Relaxed surfaces of Sr2GeTiO6 (P4/mmm)

Miller indices refer to the conventional cell with roughly a = 3.9 Å, c = 7.7 Å. A slab's termination, or an adsorbate's site, needn't be the most stable one. Unless it was free, the lattice is the bulk crystal's, which may come from another functional.

A (001) slab (2 Ge, 12 O, 4 Sr and 2 Ti atoms), relaxed in r2SCAN with the first 10 atoms held:
20
Lattice="3.8715 0 0 0 3.8715 0 0 0 28.7589" pbc="T T F"
O 0 0 11.436
Sr 1.936 1.936 11.45
Ti 0 0 13.403
O 1.936 0 13.403
O 0 1.936 13.403
O 0 0 15.37
Sr 1.936 1.936 15.356
Ge 0 0 17.231
O 1.936 0 17.231
O 0 1.936 17.231
O 0 0 7.691
Sr 1.936 1.936 7.852
Ge 0 0 9.546
O 1.936 0 9.585
O 0 1.936 9.585
O 0 0 19.095
Sr 1.936 1.936 19.206
Ti 0 0 20.951
O 1.936 0 21.052
O 0 1.936 21.052

A (110) slab (4 Ge, 24 O, 8 Sr and 4 Ti atoms), relaxed in r2SCAN:
40
Lattice="5.4751 0 0 0 7.6561 0 0 0 26.3503" pbc="T T F"
O 4.195 0 7.996
O 4.309 3.828 8.001
O 2.569 1.881 9.037
Sr 5.463 1.858 8.961
O 2.569 5.775 9.037
Sr 5.463 5.798 8.961
Ti 2.949 3.828 9.091
Ge 2.914 0 9.189
O 1.271 0 10.237
O 1.103 3.828 10.208
O 3.883 3.828 10.639
O 3.991 0 10.671
Ti 0.104 3.828 11.745
Ge 0.047 0 11.794
O 5.472 1.855 11.788
O 5.472 5.801 11.788
Sr 2.753 1.894 11.857
Sr 2.753 5.762 11.857
O 1.465 0 13.034
O 1.463 3.828 13.023
O 4.202 0 13.316
O 4.2 3.828 13.328
Sr 0.016 1.894 14.494
Sr 0.016 5.762 14.494
Ge 2.785 0 14.556
O 2.734 1.855 14.563
Ti 2.841 3.828 14.605
O 2.734 5.801 14.563
O 1.254 0 15.68
O 1.146 3.828 15.712
O 4.009 0 16.114
O 3.841 3.828 16.143
Ge 0.176 0 17.161
O 5.306 1.881 17.313
Ti 0.212 3.828 17.259
O 5.306 5.775 17.313
Sr 2.726 1.858 17.39
Sr 2.726 5.798 17.39
O 1.571 3.828 18.349
O 1.458 0 18.355

A (001) slab (4 Ge, 24 O, 8 Sr and 4 Ti atoms), relaxed in r2SCAN:
40
Lattice="3.8715 0 0 0 7.743 0 0 0 30.7121" pbc="T T F"
O 1.936 0.46 7.585
O 0 6.018 7.798
Ti 0 7.699 7.807
Sr 1.936 5.547 9.531
O 0 0.25 9.614
O 0 3.691 9.712
Sr 1.936 1.951 9.792
O 0 5.831 11.338
Ge 0 3.835 11.516
Ge 0 7.697 11.538
O 1.936 7.711 11.483
O 1.936 3.854 11.575
O 0 1.857 11.698
Sr 1.936 1.904 13.434
O 0 3.959 13.372
Sr 1.936 5.774 13.378
O 0 7.576 13.405
O 0 1.893 15.253
O 1.936 3.828 15.343
Ti 0 3.842 15.353
Ti 0 7.714 15.359
O 1.936 7.699 15.369
O 0 5.764 15.459
O 0 0.088 17.34
Sr 1.936 1.903 17.334
O 0 3.704 17.307
Sr 1.936 5.775 17.279
O 0 5.729 19.014
O 1.936 7.725 19.137
Ge 0 3.826 19.174
O 1.936 3.84 19.229
Ge 0 7.707 19.197
O 0 1.96 19.374
Sr 1.936 5.823 20.92
O 0 7.563 21
O 0 4.121 21.098
Sr 1.936 1.676 21.181
O 0 2.147 22.914
Ti 0 3.827 22.905
O 1.936 4.331 23.127

A (211) slab (7 Ge, 42 O, 14 Sr and 7 Ti atoms), relaxed in r2SCAN with the first 25 atoms held:
70
Lattice="8.5793 0 0 3.4941 7.9205 0 0 0 26.8107" pbc="T T F"
Sr 6.033 2.07 11.508
O 3.408 6.066 11.488
O 3.416 1.332 11.922
Ti 5.163 5.292 11.922
O 9.453 5.292 11.922
Sr 0.8 0.593 12.335
O 6.918 4.518 12.356
O 4.29 3.785 12.766
Ge 8.579 3.785 12.766
O 10.326 7.745 12.766
O 1.661 3.052 13.177
Sr 7.78 6.976 13.197
Ti 3.416 2.278 13.611
O 7.706 2.278 13.611
O 5.163 6.238 13.611
O 5.171 1.503 14.044
Sr 2.547 5.5 14.024
O 2.543 0.771 14.455
Ge 6.832 0.771 14.455
O 8.579 4.731 14.455
O 8.493 0.038 14.866
Sr 6.033 3.962 14.886
O 3.416 3.224 15.299
Ti 5.163 7.184 15.299
O 9.453 7.184 15.299
O 10.878 6.736 6.87
Sr 4.998 7.778 7.396
O 5.95 3.117 7.532
Sr 6.035 0.6 7.898
O 8.384 1.605 7.863
Ge 2.707 5.527 8.008
O 2.77 3.753 8.088
O 4.476 5.641 8.202
O 7.154 7.397 8.484
Ti 4.721 3.646 8.577
O 4.382 1.935 9.437
O 10.222 5.797 9.45
Ge 8.68 1.629 9.53
Sr 7.644 5.228 9.74
O 1.731 1.086 9.784
Ti 3.524 0.324 10.111
O 7.551 0.461 10.251
O 5.355 4.215 10.277
O 8.531 2.953 10.733
Sr 2.562 3.549 10.734
O 8.685 7.509 10.733
O 6.119 6.765 11.117
Ge 10.337 6.77 11.066
Sr 9.387 2.479 15.612
O 6.856 6.255 15.777
O 6.867 1.705 16.015
O 4.193 5.739 16.118
Ge 8.629 5.826 16.11
O 10.012 4.725 16.618
Sr 4.442 1.161 16.689
O 1.656 0.291 17.048
Ti 3.509 4.314 17.179
O 5.401 3.678 17.446
Sr 10.974 7.615 17.467
O 8.464 6.465 17.794
O 2.76 2.715 18.105
O 8.476 2.319 18.243
Ti 1.538 1.401 18.512
Sr 5.907 6.095 18.543
Ge 6.634 2.802 18.557
O 3.265 5.421 18.56
O 5.967 1.243 18.738
Sr 9.452 4.635 19.077
O 7.064 4.163 19.538
O 1.802 0.276 19.766

A (101) slab (6 Ge, 36 O, 12 Sr and 6 Ti atoms), relaxed in r2SCAN with the first 24 atoms held:
60
Lattice="7.743 0 0 0 8.5793 0 0 0 25.8062" pbc="T T F"
O 0 3.424 11.196
O 3.872 3.424 11.196
Sr 1.936 7.632 11.155
Sr 5.807 7.632 11.155
O 0 0.796 12.036
O 3.872 0.796 12.036
Ge 0 5.085 12.036
O 1.936 5.085 12.036
Ge 3.872 5.085 12.036
O 5.807 5.085 12.036
Sr 1.936 2.539 12.918
Sr 5.807 2.539 12.918
O 0 6.746 12.876
O 3.872 6.746 12.876
O 0 4.212 13.764
O 3.872 4.212 13.764
Ti 0 8.501 13.764
O 1.936 8.501 13.764
Ti 3.872 8.501 13.764
O 5.807 8.501 13.764
Sr 1.936 5.885 14.61
Sr 5.807 5.885 14.61
O 0 1.677 14.651
O 3.872 1.677 14.651
O 0.148 5.23 7.725
O 2.731 6.595 7.707
Sr 2.022 0.813 7.882
O 5.677 6.446 8.488
O 0.225 2.445 8.579
O 3.707 2.608 8.581
Sr 5.934 3.787 8.676
Ge 7.484 6.578 8.669
Ge 3.999 6.878 8.786
O 0.203 8.217 8.96
Sr 1.925 4.288 9.233
O 3.873 8.501 9.403
O 5.842 1.676 10.241
O 1.935 1.518 10.33
Ti 0.032 1.811 10.276
Ti 3.919 1.796 10.255
O 3.725 5.919 10.278
O 0.056 6.002 10.364
O 1.978 3.401 15.417
O 5.83 3.426 15.415
Ge 0.039 3.311 15.526
O 3.812 7.618 15.506
Ge 3.892 3.364 15.573
O 7.529 7.682 15.732
Sr 5.754 0.87 16.348
O 0.056 5.036 16.256
O 4.106 5.121 16.505
Sr 1.976 1.134 16.608
O 7.655 2.45 17.135
O 3.997 2.5 17.156
Ti 0.172 6.565 17.225
Ti 3.691 6.849 17.171
O 1.908 7.155 17.596
Sr 5.916 3.983 17.967
O 4.713 7.906 18.013
O 6.862 6.181 18.51

A (100) slab (3 Ge, 18 O, 6 Sr and 3 Ti atoms), relaxed in r2SCAN with the first 10 atoms held:
30
Lattice="3.8715 0 0 0 7.6561 0 0 0 25.0788" pbc="T T F"
O 0 0 11.572
Sr 1.936 1.875 11.572
O 0 3.828 11.572
Sr 1.936 5.781 11.572
Ge 0 0 13.507
O 1.936 0 13.507
O 0 1.861 13.507
Ti 0 3.828 13.507
O 1.936 3.828 13.507
O 0 5.795 13.507
O 0 0 7.729
O 0 3.828 7.663
Sr 1.936 1.877 7.866
Sr 1.936 5.779 7.866
Ge 0 0 9.621
O 1.936 0 9.645
O 0 1.871 9.633
Ti 0 3.828 9.564
O 1.936 3.828 9.604
O 0 5.785 9.633
O 0 0 15.399
Sr 1.936 1.879 15.543
O 0 3.828 15.51
Sr 1.936 5.777 15.543
Ge 0 0 17.246
O 1.936 0 17.273
Ti 0 3.828 17.341
O 0 1.84 17.405
O 0 5.816 17.405
O 1.936 3.828 17.464

A (210) slab (6 Ge, 36 O, 12 Sr and 6 Ti atoms), relaxed in r2SCAN with the first 24 atoms held:
60
Lattice="7.6561 0 0 0 8.6569 0 0 0 25.7883" pbc="T T F"
O 0 0 11.163
O 3.828 0 11.163
Sr 1.875 4.328 11.163
Sr 5.781 4.328 11.163
O 0 2.597 12.028
O 3.828 2.597 12.028
Ge 0 6.926 12.028
O 1.861 6.926 12.028
Ti 3.828 6.926 12.028
O 5.795 6.926 12.028
Sr 1.875 0.866 12.894
Sr 5.781 0.866 12.894
O 0 5.194 12.894
O 3.828 5.194 12.894
Ge 0 3.463 13.76
O 1.861 3.463 13.76
Ti 3.828 3.463 13.76
O 5.795 3.463 13.76
O 0 7.791 13.76
O 3.828 7.791 13.76
O 0 1.731 14.626
O 3.828 1.731 14.626
Sr 1.875 6.06 14.626
Sr 5.781 6.06 14.626
O 2.863 4.882 7.317
Sr 1.989 2.546 7.792
O 0.392 6.857 7.811
O 5.774 5.487 8.385
O 3.733 0.803 8.6
O 0.151 1.039 8.639
Ti 3.977 5.046 8.606
Ge 7.533 5.474 8.647
Sr 5.942 8.179 8.873
O 0.412 3.874 9.001
O 3.813 3.467 9.442
Sr 1.896 7.917 9.418
O 3.577 6.118 10.087
Ti 3.911 1.648 10.219
Ge 0.043 1.628 10.325
O 5.843 1.8 10.312
O 1.879 1.848 10.375
O 0.008 6.031 10.394
O 5.801 8.596 15.435
Ge 0.026 0.029 15.52
O 3.802 4.385 15.503
O 1.907 8.617 15.468
Ti 3.841 0.01 15.646
O 7.475 4.27 15.792
O 0.02 6.887 16.212
Sr 5.704 2.515 16.387
Sr 1.872 2.307 16.547
O 4.153 6.839 16.649
O 7.569 0.892 17.139
O 3.955 0.902 17.192
Ti 3.646 5.119 17.184
Ge 0.145 5.404 17.189
O 1.808 4.879 17.477
Sr 5.937 7.943 18.021
O 4.553 3.986 18.055
O 6.816 5.716 18.515

A (201) slab (12 Ge, 72 O, 24 Sr and 12 Ti atoms), relaxed in r2SCAN with the first 44 atoms held:
120
Lattice="7.743 0 0 0 15.794 0 0 0 26.6635" pbc="T T F"
Sr 1.936 4.181 11.453
Sr 5.807 4.181 11.453
O 0 12.092 11.457
O 3.872 12.092 11.457
O 0 5.999 11.913
O 3.872 5.999 11.913
Ge 0 13.896 11.913
O 1.936 13.896 11.913
Ge 3.872 13.896 11.913
O 5.807 13.896 11.913
Sr 1.936 7.817 12.372
Sr 5.807 7.817 12.372
O 0 15.7 12.369
O 3.872 15.7 12.369
Ti 0 1.813 12.851
O 1.936 1.813 12.851
Ti 3.872 1.813 12.851
O 5.807 1.813 12.851
O 0 9.71 12.851
O 3.872 9.71 12.851
O 0 3.72 13.333
O 3.872 3.72 13.333
Sr 1.936 11.604 13.33
Sr 5.807 11.604 13.33
Ge 0 5.524 13.79
O 1.936 5.524 13.79
Ge 3.872 5.524 13.79
O 5.807 5.524 13.79
O 0 13.421 13.79
O 3.872 13.421 13.79
O 0 7.329 14.246
O 3.872 7.329 14.246
Sr 1.936 15.239 14.249
Sr 5.807 15.239 14.249
O 0 1.339 14.728
O 3.872 1.339 14.728
Ti 0 9.236 14.728
O 1.936 9.236 14.728
Ti 3.872 9.236 14.728
O 5.807 9.236 14.728
Sr 1.936 3.232 15.207
Sr 5.807 3.232 15.207
O 0 11.143 15.21
O 3.872 11.143 15.21
O 0.376 13.571 7.529
O 3.378 13.651 7.5
Sr 1.929 5.342 7.901
O 3.729 7.011 8.249
O 0.132 7.012 8.25
Ge 7.558 14.936 8.32
Ge 4.021 14.956 8.324
O 5.788 14.916 8.361
O 0.229 0.834 8.498
O 3.6 0.853 8.51
O 1.895 2.959 8.738
Sr 5.804 8.595 8.697
Sr 1.931 8.742 8.803
O 5.783 2.601 8.988
O 3.904 10.601 9.046
O 7.712 10.589 9.048
Ti 0.036 2.731 9.136
Ti 3.922 2.722 9.141
Sr 1.93 12.463 9.188
Sr 5.822 12.368 9.447
O 3.87 4.567 9.516
O 7.703 4.573 9.526
Ge 3.905 6.471 9.987
Ge 7.698 6.471 9.988
O 1.93 6.363 10.135
O 5.8 6.485 10.129
O 0.067 14.436 10.075
O 3.798 14.431 10.074
O 3.86 8.269 10.548
Sr 1.935 0.362 10.576
Sr 5.814 0.387 10.622
O 0.003 8.266 10.553
O 0.069 2.246 10.88
O 3.816 2.251 10.887
Ti 0 10.216 10.868
O 1.935 10.178 10.93
Ti 3.87 10.219 10.864
O 5.807 10.186 10.948
O 1.947 12.975 15.643
O 5.815 12.981 15.643
O 7.612 5.011 15.69
O 3.921 5.052 15.664
Ge 0.021 12.951 15.693
Ge 3.875 12.97 15.674
O 3.871 14.822 16.044
Sr 1.942 6.943 16.077
Sr 5.779 6.918 16.103
O 0.039 14.782 16.084
O 1.991 0.924 16.639
O 5.802 0.93 16.58
Ti 0.082 0.874 16.738
O 3.875 8.661 16.675
O 0.042 8.905 16.735
Ti 3.919 0.758 16.769
O 7.691 2.775 16.998
Sr 2.02 10.798 17.136
Sr 5.756 10.774 17.134
O 1.918 4.597 17.435
O 4.294 3.09 17.471
Ge 3.677 4.705 17.466
O 0.023 12.499 17.522
O 3.873 12.617 17.473
Ge 0.118 4.526 17.565
O 0.013 6.425 17.74
Sr 5.865 14.301 17.848
Sr 1.946 14.387 17.91
O 4.125 6.237 18.1
Ti 0.025 8.065 18.359
O 4.044 0.199 18.472
O 7.632 0.245 18.452
Ti 3.892 8.45 18.521
O 1.871 8.307 18.713
O 5.97 8.42 18.71
Sr 6.007 2.108 18.94
O 3.878 10.099 18.896
O 6.902 4.287 18.96
